Relaxed surfaces of Tc3Co (P63/mmc)

Miller indices refer to the conventional cell with roughly a = 5.3 Å, c = 4.3 Å. A slab's termination, or an adsorbate's site, needn't be the most stable one. Unless it was free, the lattice is the bulk crystal's, which may come from another functional.

A (0001) slab (6 Co and 18 Tc atoms, net moment 4.6 μB), relaxed in r2SCAN:
24
Lattice="5.3282 0 0 -2.6641 4.6144 0 0 0 25.1346" pbc="T T F"
Co 0 3.076 7.236
Tc 1.324 0.764 7.307
Tc 4.004 0.764 7.307
Tc 2.664 3.086 7.307
Tc 0 1.535 9.332
Co 2.664 1.538 9.312
Tc -1.335 3.847 9.332
Tc 1.335 3.847 9.332
Tc 1.336 0.771 11.542
Tc 3.993 0.771 11.542
Co 0 3.076 11.474
Tc 2.664 3.072 11.542
Tc 0 1.542 13.592
Tc -1.328 3.843 13.592
Tc 1.328 3.843 13.592
Co 2.664 1.538 13.66
Tc 1.329 0.767 15.802
Tc 3.999 0.767 15.802
Co 0 3.076 15.822
Tc 2.664 3.079 15.802
Tc 0 1.529 17.827
Tc -1.34 3.85 17.827
Tc 1.34 3.85 17.827
Co 2.664 1.538 17.899

A (10-10) slab (6 Co and 18 Tc atoms, net moment 4 μB), relaxed in r2SCAN:
24
Lattice="4.2779 0 0 0 5.3282 0 0 0 26.7605" pbc="T T F"
Tc 1.069 0 7.308
Co 1.069 2.664 7.346
Tc 3.208 1.327 8.001
Tc 3.208 4.002 8.001
Tc 1.069 1.321 9.533
Tc 1.069 4.007 9.533
Tc 3.208 0 10.28
Co 3.208 2.664 10.299
Co 1.069 0 11.833
Tc 1.069 2.664 11.867
Tc 3.208 1.33 12.615
Tc 3.208 3.999 12.615
Tc 1.069 1.33 14.146
Tc 1.069 3.999 14.146
Co 3.208 0 14.927
Tc 3.208 2.664 14.894
Tc 1.069 0 16.48
Co 1.069 2.664 16.462
Tc 3.208 1.321 17.228
Tc 3.208 4.007 17.228
Tc 1.069 1.327 18.759
Tc 1.069 4.002 18.759
Co 3.208 2.664 19.415
Tc 3.208 0 19.452

A (20-21) slab (12 Co and 36 Tc atoms, net moment 9.6 μB), relaxed in r2SCAN:
48
Lattice="5.3282 0 0 2.6641 9.7207 0 0 0 24.9386" pbc="T T F"
Co 5.328 0.395 7.242
Tc 2.664 0.696 7.349
Tc 4.038 5.379 7.3
Tc 6.618 5.379 7.3
Co 5.328 7.754 7.549
Tc 1.253 2.798 7.593
Tc 4.076 2.798 7.593
Tc 2.664 7.529 7.561
Tc 2.664 4.3 9.246
Co 5.328 4.285 9.287
Tc 4.009 9.181 9.256
Tc 6.648 9.181 9.256
Co 2.664 1.685 9.573
Tc 5.328 1.684 9.558
Tc 3.993 6.525 9.566
Tc 6.663 6.525 9.566
Tc 1.338 3.194 11.304
Tc 3.99 3.194 11.304
Co 5.328 8.034 11.257
Tc 2.664 8.071 11.304
Tc 1.343 0.567 11.638
Tc 3.985 0.567 11.638
Co 2.664 5.448 11.592
Tc 5.328 5.42 11.626
Co 2.664 2.082 13.347
Tc 5.328 2.11 13.312
Tc 3.985 6.963 13.3
Tc 6.671 6.963 13.3
Tc 1.338 4.336 13.634
Tc 3.99 4.336 13.634
Tc 5.328 9.181 13.634
Co 2.664 9.217 13.681
Tc 1.335 1.006 15.372
Tc 3.993 1.006 15.372
Co 2.664 5.845 15.366
Tc 5.328 5.846 15.381
Tc 2.664 3.231 15.693
Co 5.328 3.245 15.651
Tc 3.984 8.07 15.682
Tc 6.673 8.07 15.682
Tc 4.076 4.732 17.346
Tc 6.581 4.732 17.346
Tc 2.664 0.002 17.378
Co 2.664 9.497 17.389
Tc 1.29 2.152 17.638
Tc 4.038 2.152 17.638
Tc 2.664 6.835 17.59
Co 5.328 7.135 17.696

A (30-31) slab (16 Co and 48 Tc atoms, net moment 13.4 μB), relaxed in r2SCAN:
64
Lattice="5.3282 0 0 2.6641 13.6379 0 0 0 25.3101" pbc="T T F"
Tc 3.968 8.851 7.306
Tc 6.688 8.851 7.306
Tc 2.664 11.1 7.315
Co 5.328 11.063 7.344
Co 5.328 3.962 7.993
Tc 1.248 6.368 7.982
Tc 4.08 6.368 7.982
Tc 2.663 4.247 8.054
Tc 5.328 1.477 8.681
Co 2.664 1.627 8.65
Tc 4.01 12.901 8.66
Tc 6.647 12.901 8.659
Tc 2.664 8.085 9.418
Co 5.328 8.094 9.434
Tc 3.977 10.33 9.386
Tc 6.679 10.33 9.386
Tc 1.348 3.312 10.127
Tc 3.979 3.312 10.127
Co 2.664 5.557 10.099
Tc 5.328 5.56 10.103
Tc 1.33 0.752 10.839
Tc 3.999 0.752 10.839
Tc 2.664 12.15 10.814
Co 5.328 12.109 10.823
Tc 3.99 7.307 11.591
Tc 6.666 7.307 11.591
Co 2.664 9.586 11.554
Tc 5.328 9.568 11.585
Co 2.664 2.475 12.298
Tc 5.328 2.509 12.296
Tc 1.343 4.771 12.314
Tc 3.985 4.771 12.314
Tc 3.985 11.331 12.996
Tc 6.671 11.331 12.996
Co 2.664 13.627 13.012
Tc 5.329 13.594 13.014
Tc 5.328 6.535 13.725
Tc 3.99 8.795 13.719
Tc 6.666 8.795 13.719
Co 2.664 6.516 13.756
Tc 1.335 1.712 14.471
Tc 3.994 1.713 14.471
Tc 2.664 3.953 14.496
Co 5.328 3.993 14.487
Co 2.664 10.545 15.211
Tc 5.328 10.543 15.207
Tc 3.98 12.79 15.183
Tc 6.677 12.79 15.183
Tc 1.351 5.773 15.924
Tc 3.977 5.773 15.924
Tc 2.664 8.017 15.892
Co 5.328 8.008 15.876
Tc 2.664 0.988 16.629
Co 5.328 0.837 16.66
Tc 1.319 3.202 16.65
Tc 4.01 3.202 16.651
Tc 4.08 9.735 17.328
Tc 6.576 9.734 17.328
Tc 2.665 11.855 17.256
Co 5.329 12.14 17.317
Tc 2.665 5.003 17.995
Co 5.328 5.04 17.966
Tc 3.968 7.252 18.004
Tc 6.689 7.251 18.004
